Relaxed structures: amorphous Si25Ag21Se54

A learned potential made each cell by melting and quenching, and DFT then relaxed it at 0 K.

A cell of the glass, with its volume free (Ag20Se52Si24), relaxed in r2SCAN+rVV10:
96
Lattice="13.3161 0 0 0 13.3161 0 0 0 13.3161" pbc="T T T"
Si 4.759 9.636 0.137
Ag 4.667 4.485 0.45
Se 3.702 7.603 0.525
Ag 6.504 7.023 0.68
Se 1.923 12.142 0.698
Si 1.174 3.327 0.824
Se 6.594 2.709 0.933
Se 11.956 11.755 0.926
Si 8.344 4.208 1.25
Si 10.41 10.254 1.348
Se 8.342 11.336 1.307
Se 2.516 4.724 1.91
Si 11.857 3.716 2.047
Ag 10.626 6.872 1.982
Se 13.296 1.913 2.197
Se 9.785 2.762 2.304
Se 5.017 10.187 2.412
Ag 10.244 13.273 2.359
Se 8.009 6.01 2.498
Ag 2.775 0.667 2.689
Si 3.809 8.248 2.752
Ag 0.862 6.474 2.936
Se 4.461 2.482 3.434
Se 11.212 9.439 3.438
Se 1.676 8.927 3.473
Se 11.962 5.33 3.559
Se 4.613 6.507 3.865
Se 6.801 12.829 4.075
Ag 12.048 11.914 4.191
Se 1.296 12.442 4.247
Se 7.849 9.501 4.75
Se 10.387 0.648 4.921
Si 5.472 1.189 4.916
Ag 7.469 4.688 4.947
Ag 6.685 7.222 5.289
Si 9.939 9.02 5.43
Ag 3.991 4.108 5.463
Ag 4.906 10.958 5.544
Si 8.271 0.372 5.642
Se 1.543 2.855 5.555
Si 1.868 0.564 5.835
Si 1.889 8.565 5.791
Se 7.1 2.347 6.117
Se 0.775 6.665 6.134
Se 10.337 6.845 6.16
Se 4.079 0.058 6.408
Se 4.137 8.496 6.407
Ag 11.707 12.668 6.947
Si 8.232 6.227 7.015
Se 11.176 10.121 6.976
Ag 6.905 9.7 7.216
Se 12.025 3.78 7.335
Se 1.375 10.299 7.256
Se 7.737 12.345 7.455
Si 0.7 2.717 7.686
Se 4.743 5.128 7.664
Se 0.735 0.389 7.866
Ag 2.134 5.982 8.226
Ag 12.641 6.857 8.263
Si 3.352 9.627 8.27
Se 10.277 1.104 8.508
Se 8.648 4.341 8.532
Se 7.746 7.748 8.744
Ag 10.305 8.543 8.85
Se 5.092 10.74 9.022
Si 10.702 3.354 9.221
Se 4.971 1.681 9.329
Si 8.508 0.047 9.385
Si 4.182 3.868 9.428
Se 1.766 3.663 9.527
Se 2.758 8.035 9.919
Ag 7.072 5.644 10.343
Ag 5.455 8.065 10.316
Se 11.268 6.629 10.426
Se 12.895 9.974 10.517
Si 6.788 1.26 10.61
Se 9.056 11.39 10.634
Se 2.958 12.452 10.715
Se 12.96 0.726 11.189
Se 4.686 5.139 11.216
Ag 11.807 3.103 11.327
Si 1.544 9.264 11.545
Ag 11.463 11.968 11.658
Si 12.07 8.208 11.773
Si 1.572 0.264 12.181
Se 6.142 13.001 12.24
Si 7.809 2.559 12.277
Se 8.858 4.623 12.328
Se 6.648 9.109 12.388
Si 3.01 10.908 12.41
Se 9.572 1.069 12.544
Si 8.329 12.445 12.57
Se 2.643 2.217 12.792
Se 0.625 7.755 13.002
Se 10.187 8.46 13.177
Se 12.616 4.514 13.306

A cell of the glass, with its volume free (Ag22Se56Si26), relaxed in r2SCAN+rVV10:
104
Lattice="13.7382 0 0 0 13.7382 0 0 0 13.7382" pbc="T T T"
Si 10.814 10.899 0.119
Se 5.519 8.054 0.355
Se 13.346 4.296 0.489
Ag 7.325 10.168 0.543
Si 9.006 4.794 0.634
Si 12.695 2.135 0.693
Ag 5.329 12.139 0.746
Si 1.631 3.182 0.767
Se 1.886 7.596 0.76
Si 9.402 2.528 1.411
Se 5.667 2.108 1.494
Ag 4.304 6.004 1.534
Si 0.142 9.012 1.485
Si 7.647 0.909 1.584
Ag 0.757 12.205 1.638
Se 12.392 7.24 1.717
Ag 9.711 11.947 1.99
Si 10.273 8.11 2.072
Se 3.12 13.147 2.343
Se 9.08 6.205 2.501
Ag 4.093 10.809 2.944
Si 12.577 1.879 3.021
Si 2.116 2.813 3.084
Ag 2.852 8.072 3.16
Se 10.552 2.838 3.449
Se 0.826 9.976 3.355
Ag 6.975 11.077 3.423
Se 8.106 13.416 3.442
Se 12.793 13.358 3.49
Si 5.486 2.784 3.641
Se 3.749 4.36 3.642
Se 5.694 8.848 3.739
Se 10.043 9.666 3.651
Ag 13.327 5.892 3.771
Si 2.928 0.811 4.076
Se 7.343 3.993 4.108
Se 0.179 3.331 4.293
Ag 12.326 9.592 4.9
Ag 9.782 0.853 5.121
Se 4.947 1.164 5.128
Se 3.256 7.149 5.593
Se 3.341 10.867 5.661
Si 13.469 13.35 5.744
Si 4.626 9.011 5.75
Se 13.251 7.321 6.01
Se 1.826 0.438 6.081
Se 7.601 11.464 6.198
Si 7.751 3.526 6.336
Se 8.794 7.616 6.278
Se 11.814 0.699 6.83
Se 13.387 11.279 6.773
Se 9.799 4.495 6.901
Si 1.501 7.945 6.899
Se 7.933 1.427 6.952
Si 7.821 9.478 7.23
Ag 9.799 12.657 7.285
Se 6.051 4.579 7.384
Si 1.738 10.34 7.541
Ag 5.361 11.967 7.474
Se 5.717 8.632 7.786
Si 9.238 6.367 8.186
Ag 12.244 8.632 8.178
Ag 10.271 2.482 8.645
Se 1.87 6.472 8.661
Se 9.436 9.72 8.824
Se 3.044 11.888 8.755
Se 5.234 1.196 8.909
Si 6.227 3.238 9.219
Se 11.154 6.526 9.354
Ag 13.33 5.017 9.513
Se 0.382 9.817 9.609
Se 8.627 13.318 9.717
Ag 11.227 13.707 9.651
Se 1.79 2.681 9.83
Se 7.639 6.568 9.92
Ag 4.751 10.313 9.92
Se 8.215 2.938 10.405
Si 1.358 7.912 10.392
Si 8.748 11.23 10.448
Si 3.903 2.047 10.574
Se 12.151 2.866 10.554
Se 13.634 13.078 10.649
Se 4.761 4.195 10.659
Si 0.127 1.487 10.858
Ag 11.442 8.501 11.127
Se 3.539 8.068 11.166
Ag 2.633 12.28 11.271
Si 8.338 5.003 11.438
Se 6.915 10.363 11.441
Se 10.821 11.052 11.491
Ag 5.627 12.667 11.48
Ag 1.43 4.741 11.647
Se 13.664 6.937 11.78
Se 3.884 0.703 12.331
Se 10.34 5.257 12.549
Se 6.987 4.872 13.28
Se 0.826 1.165 13.44
Si 3.555 8.827 13.356
Se 3.272 4.217 13.491
Se 3.108 11.004 13.54
Se 10.73 1.392 13.62
Se 13.207 10.519 13.625
Se 7.537 13.161 13.606
Se 9.655 8.823 13.732

A cell of the glass, with its volume free (Ag20Se52Si24), relaxed in r2SCAN+rVV10:
96
Lattice="13.5032 0 0 0 13.5032 0 0 0 13.5032" pbc="T T T"
Ag 5.159 1.607 0.051
Se 12.228 10.994 0.067
Se 13.084 7.541 0.232
Si 0.832 11.832 0.322
Se 4.359 11.31 0.604
Se 8.186 3.133 0.658
Si 13.246 5.398 0.889
Se 2.292 10.135 0.905
Se 3.226 5.886 1.622
Se 6.666 6.645 1.72
Ag 3.753 0.009 1.907
Se 11.31 4.686 1.859
Se 7.581 13.43 1.882
Se 0.96 13.467 1.894
Se 9.015 10.342 2.193
Se 11.056 0.001 2.498
Si 7.176 2.155 2.495
Se 4.876 2.3 2.584
Si 1.31 5.228 2.59
Se 1.398 2.981 2.947
Ag 5.658 11.631 2.871
Si 4.791 6.602 3.205
Si 9.162 12.336 3.16
Ag 7.02 9.248 3.398
Si 12.964 12.514 3.483
Se 4.457 8.724 3.708
Ag 10.831 9.143 3.713
Se 13.122 10.357 3.717
Ag 10.418 2.12 3.767
Si 11.774 5.565 3.949
Se 8.127 3.196 4.234
Se 0.389 6.502 4.241
Ag 5.336 0.528 4.492
Se 10.176 6.828 4.68
Se 5.301 5.202 4.898
Si 0.409 2.681 4.964
Si 0.167 0.383 5.285
Se 2.399 13.348 5.348
Se 11.881 3.66 5.387
Se 5.302 11.592 5.444
Se 9.084 12.576 5.466
Ag 6.436 7.415 5.564
Se 8.291 9.113 5.99
Si 7.363 11.114 6.149
Ag 8.39 1.596 6.225
Se 1.857 3.403 6.573
Se 5.19 2.043 6.707
Si 3.033 1.438 6.895
Ag 12.981 5.61 7.245
Se 1.394 10.647 7.152
Se 12.531 0.025 7.302
Ag 4.431 4.86 7.334
Se 12.173 8.164 7.551
Se 10.056 5.365 7.926
Ag 6.552 0.741 8.414
Se 5.683 8.293 8.413
Se 7.409 11.751 8.432
Si 0.815 12.515 8.356
Se 2.121 7.319 8.53
Si 0.604 9.023 8.538
Se 9.263 1.766 8.703
Se 2.449 0.519 8.916
Se 13.341 3.882 9.207
Si 10.883 7.101 9.242
Si 9.145 3.885 9.439
Ag 11.903 1.663 9.548
Se 6.99 4.678 9.533
Se 8.794 8.026 9.455
Si 6.038 10.277 9.499
Se 3.566 3.77 9.585
Si 3.793 8.426 9.707
Se 3.857 10.758 9.957
Se 10.311 11.251 10.159
Si 0.183 11.887 10.54
Si 5.473 3.392 10.701
Se 0.434 9.595 10.733
Se 6.114 1.157 11.046
Si 12.367 4.839 10.954
Si 9.15 9.547 11.118
Se 10.176 4.155 11.52
Ag 2.274 5.215 11.459
Ag 11.862 7.181 11.483
Se 4.082 7.251 11.588
Se 6.99 10.253 11.644
Si 11.703 12.251 11.673
Se 11.216 0.892 12.026
Ag 8.625 1.328 11.971
Ag 8.488 6.39 12.016
Ag 4.306 12.919 12.002
Se 1.563 13.052 12.003
Se 0.259 3.98 12.646
Se 4.963 4.23 12.796
Se 9.994 8.492 12.868
Ag 2.023 7.736 13.001
Ag 6.206 8.037 12.983
Si 7.049 5.091 13.479

A cell of the glass, with its volume free (Ag22Se56Si26), relaxed in r2SCAN+rVV10:
104
Lattice="13.7195 0 0 0 13.7195 0 0 0 13.7195" pbc="T T T"
Se 3.466 12.853 0.099
Se 5.876 2.15 0.39
Si 3.769 1.303 0.466
Se 12.973 10.849 0.683
Ag 0.874 13.108 0.654
Si 7.2 0.452 1.149
Se 8.055 5.223 1.065
Se 1.093 4.692 1.236
Si 10.572 13.562 1.208
Ag 0.543 2.074 1.545
Se 9.146 1.551 1.72
Se 5.96 9.637 1.715
Se 4.608 5.577 1.803
Si 12.735 0.185 2.138
Se 9.909 8.472 2.139
Ag 3.708 11.051 2.089
Se 9.59 11.569 2.076
Si 2.862 4.251 2.539
Ag 1.609 9.138 2.539
Se 3.107 1.928 2.616
Si 9.09 6.529 2.683
Ag 12.426 9.251 2.786
Si 7.288 11.101 2.827
Si 6.584 4.964 2.887
Se 6.251 13.147 2.991
Se 12.004 2.128 3.132
Ag 4.139 7.978 3.213
Se 0.131 7.107 3.312
Se 10.724 5.042 3.394
Se 6.587 3.002 3.885
Se 1.839 11.356 3.975
Si 13.595 12.689 4.007
Se 7.381 6.675 4.223
Ag 9.233 2.863 4.298
Si 9.919 11.711 4.39
Ag 0.283 2.902 4.623
Se 2.519 4.575 4.792
Se 8.159 10.28 4.806
Se 12.052 11.037 4.884
Se 9.147 0.024 5.164
Si 3.189 6.902 5.281
Si 13.4 7.092 5.481
Se 0.52 0.422 5.561
Si 10.941 5.558 5.624
Ag 3.014 13.251 5.599
Ag 5.04 8.783 5.728
Ag 4.972 3.79 5.799
Se 11.22 7.803 5.953
Se 13.005 4.883 6.293
Ag 2.666 10.364 6.424
Se 4.666 1.249 6.536
Se 9.148 4.493 6.625
Se 1.502 7.793 6.734
Se 4.869 6.344 6.778
Se 5.238 11.019 6.888
Si 9.912 0.152 7.32
Se 11.695 1.557 7.358
Se 10.532 11.715 8.043
Si 10.05 2.95 8.1
Se 7.694 8.479 8.146
Se 1.09 11.693 8.113
Se 8.318 1.454 8.348
Si 3.577 1.555 8.457
Se 1.29 1.669 8.65
Si 6.169 10.139 8.754
Se 4.048 3.746 9.054
Ag 5.128 6.704 9.37
Se 10.96 7.48 9.485
Ag 2.572 10.13 9.501
Si 1.732 13.342 9.564
Se 7.551 5.247 9.658
Ag 12.555 11.943 9.711
Se 11.021 4.087 9.805
Se 7.254 11.953 9.758
Si 9.32 11.023 9.921
Se 4.006 13.514 9.863
Si 9.073 8.717 9.985
Se 0.49 5.876 10.11
Se 4.785 9.366 10.446
Ag 2.589 7.406 10.474
Si 12.801 7.454 10.918
Se 0.087 9.526 10.864
Se 10.769 0.57 11.019
Si 6.867 3.793 11.124
Si 4.496 3.737 11.281
Se 0.562 12.94 11.442
Si 10.551 2.795 11.567
Se 10.573 11.109 11.883
Ag 0.572 4.08 12.039
Se 4.447 5.913 11.954
Se 8.061 8.479 12.007
Se 2.88 2.428 12.303
Se 8.358 2.647 12.306
Ag 7.197 6.067 12.257
Ag 13.433 1.357 12.625
Si 9.864 13.096 12.739
Ag 6.119 10.275 12.763
Se 7.549 12.792 13.045
Se 11.917 3.409 13.219
Ag 2.107 6.262 13.166
Se 12.56 7.29 13.214
Si 0.209 9.237 13.188
Ag 10.255 8.501 13.303
Se 2.367 8.851 13.71

A cell of the glass, with its volume free (Ag20Se52Si24), relaxed in r2SCAN+rVV10:
96
Lattice="13.2634 0 0 0 13.2634 0 0 0 13.2634" pbc="T T T"
Si 11.712 10.84 0.048
Si 3.414 8.96 0.068
Se 9.419 10.754 0.102
Se 2.03 0.552 0.486
Se 4.509 2.849 0.469
Se 1.065 4.218 0.53
Si 13.11 0.016 0.925
Si 9.126 8.731 1.187
Si 12.319 3.481 1.35
Si 2.497 2.648 1.45
Ag 12.111 7.264 1.619
Ag 5.961 0.91 1.686
Se 8.495 1.699 1.683
Se 6.898 8.982 1.758
Se 2.146 9.002 1.976
Se 12.783 11.278 1.987
Ag 8.49 12.398 1.962
Ag 6.125 3.703 2.204
Se 12.232 1.477 2.416
Se 4.583 12.155 2.467
Se 7.909 5.433 2.778
Se 4.588 6.537 2.796
Se 11.86 4.973 2.992
Se 10.381 8.774 3.009
Se 2.451 2.778 3.689
Si 3.385 8.215 3.716
Ag 9.711 3.73 3.944
Ag 2.856 0.201 3.994
Ag 1.087 5.045 4.004
Si 6.299 5.99 4.27
Se 7.89 11.367 4.325
Ag 5.054 2.095 4.405
Si 5.549 11.713 4.425
Ag 9.652 6.743 4.512
Se 11.031 12.573 4.735
Se 1.815 7.363 5.119
Se 8.2 2.021 5.195
Se 4.222 9.863 5.151
Se 1.124 12.029 5.366
Se 7.122 7.725 5.511
Si 8.932 13.182 5.456
Se 5.655 4.353 5.686
Se 5.373 13.251 6.041
Se 12.798 2.218 6.149
Ag 3.376 5.559 6.242
Si 12.637 13.178 6.258
Ag 1.127 9.617 6.371
Se 10.535 9.639 6.438
Se 10.964 6.026 6.609
Ag 10.261 2.768 6.738
Ag 8.046 5.577 6.964
Ag 4.945 7.941 7
Ag 3.007 12.728 7.032
Se 2.906 2.37 7.49
Se 0.828 5.153 7.57
Se 8.944 12.951 7.719
Si 11.124 7.891 7.819
Si 10.472 11.271 8.018
Si 0.724 2.904 8.112
Ag 7.683 8.264 8.164
Se 6.438 10.591 8.289
Se 12.452 12.37 8.418
Se 0.023 8.488 8.597
Se 9.105 3.986 8.853
Se 4.753 5.664 8.856
Ag 1.665 10.991 8.894
Se 3.334 8.642 8.987
Se 5.835 1.897 9.204
Si 4.125 3.44 9.183
Si 0.716 6.435 9.476
Si 9.75 8.184 9.663
Se 3.231 12.976 9.765
Se 12.904 2.286 9.887
Ag 8.209 6.221 9.932
Si 5.152 9.705 9.872
Se 9.991 10.487 10.11
Si 7.7 2.796 10.161
Si 2.98 6.326 10.306
Ag 7.527 11.761 10.459
Se 2.81 3.907 10.938
Se 12.359 5.673 10.943
Se 8.858 0.993 11.05
Si 4.113 11.385 11.074
Ag 1.615 1.268 11.22
Se 6.421 8.448 11.364
Si 11.023 7.506 11.52
Se 7.365 3.995 12.088
Se 2.281 10.557 12.149
Se 12.119 12.773 12.163
Se 3.27 6.772 12.558
Se 12.615 8.82 12.598
Se 5.839 11.922 12.562
Se 11.02 3.381 12.705
Si 8.931 2.429 12.881
Se 9.471 6.825 13.127
Si 5.706 9.628 13.192

A cell of the glass, with its volume free (Ag22Se56Si26), relaxed in r2SCAN+rVV10:
104
Lattice="13.7124 0 0 0 13.7124 0 0 0 13.7124" pbc="T T T"
Se 9.646 12.476 0.253
Se 4.339 7.899 0.382
Se 8.051 8.692 0.365
Ag 11.831 6.125 0.474
Se 3.309 1.858 0.558
Ag 13.093 11.034 0.688
Ag 7.315 1.343 1.205
Se 0.025 4.32 1.234
Se 7.255 5.441 1.196
Se 5.662 12.982 1.215
Ag 6.793 10.696 1.355
Ag 0.665 1.557 1.513
Se 9.588 2.546 1.678
Ag 2.195 11.24 2.097
Si 8.337 7.212 2.23
Se 0.897 7.813 2.441
Se 3.584 5.28 2.583
Si 10.083 12.582 2.613
Ag 11.314 4.455 2.74
Si 1.212 5.546 2.671
Se 10.521 7.109 2.678
Ag 5.122 8.623 2.716
Se 12.005 11.419 3.202
Si 10.184 1.141 3.302
Se 5.433 2.203 3.28
Se 8.498 11.195 3.478
Se 1.67 13.386 3.461
Se 12.454 1.497 3.648
Si 3.821 3.618 4.149
Se 7.223 7.963 4.061
Se 3.186 9.79 4.138
Si 13.312 13.135 4.122
Ag 6.65 12.672 4.363
Si 1.381 8.341 4.619
Ag 4.97 6.608 4.76
Se 1.79 2.908 4.918
Si 0.777 4.989 4.866
Se 8.675 4.011 4.974
Si 6.718 2.863 5.092
Ag 11.404 7.695 5.131
Se 12.288 5.035 5.333
Si 9.607 1.832 5.485
Se 4.401 13.078 5.536
Se 13.45 9.272 5.738
Se 5.063 4.17 6.043
Se 2.117 6.59 5.96
Se 7.5 0.997 6.142
Si 3.887 10.985 6.054
Ag 8.201 11.281 6.382
Se 12.949 12.641 6.414
Se 10.118 9.571 6.716
Ag 11.582 1.165 6.786
Se 5.81 9.962 6.766
Si 5.522 7.659 6.936
Ag 10.709 3.811 7.164
Si 1.166 12.691 7.748
Se 2.316 0.979 7.778
Se 2.431 10.784 7.787
Ag 13.654 7.585 7.851
Ag 5.206 0.165 7.985
Se 7.445 7.185 8.148
Se 1.575 4.404 8.603
Se 11.034 6.664 8.634
Se 4.043 7.281 8.698
Se 7.479 12.468 8.695
Si 10.529 8.975 8.797
Se 12.689 2.363 8.876
Ag 4.14 4.597 8.853
Se 5.666 2.57 9.073
Se 9.212 2.737 9.159
Si 0.891 1.224 9.552
Se 12.407 10.001 9.642
Si 6.008 7.664 9.858
Se 0.395 12.726 9.877
Si 10.914 1.732 10.253
Se 1.281 7.757 10.323
Se 5.487 9.832 10.448
Si 1.276 5.421 10.549
Si 7.487 11.09 10.494
Se 9.053 9.347 10.639
Se 10.678 13.166 10.617
Ag 8.072 0.492 10.73
Si 11.608 6.455 10.879
Si 5.233 2.026 11.194
Si 12.911 8.352 11.171
Se 4.537 13.532 11.247
Ag 8.713 4.214 11.285
Se 13.014 4.77 11.442
Se 6.454 6.148 11.487
Se 1.282 1.868 11.668
Si 3.254 2.889 12.137
Se 2.937 5.152 12.17
Se 9.939 6.214 12.322
Se 7.125 2.292 12.418
Se 11.003 2.336 12.469
Ag 7.009 12.26 12.611
Si 11.241 0.082 12.804
Ag 10.511 10.067 12.907
Ag 4.784 10.239 13.017
Se 2.554 11.631 13.328
Se 12.737 8.738 13.391
Si 3.914 13.421 13.468
Si 6.376 7.118 13.591
Se 13.269 13.417 13.556
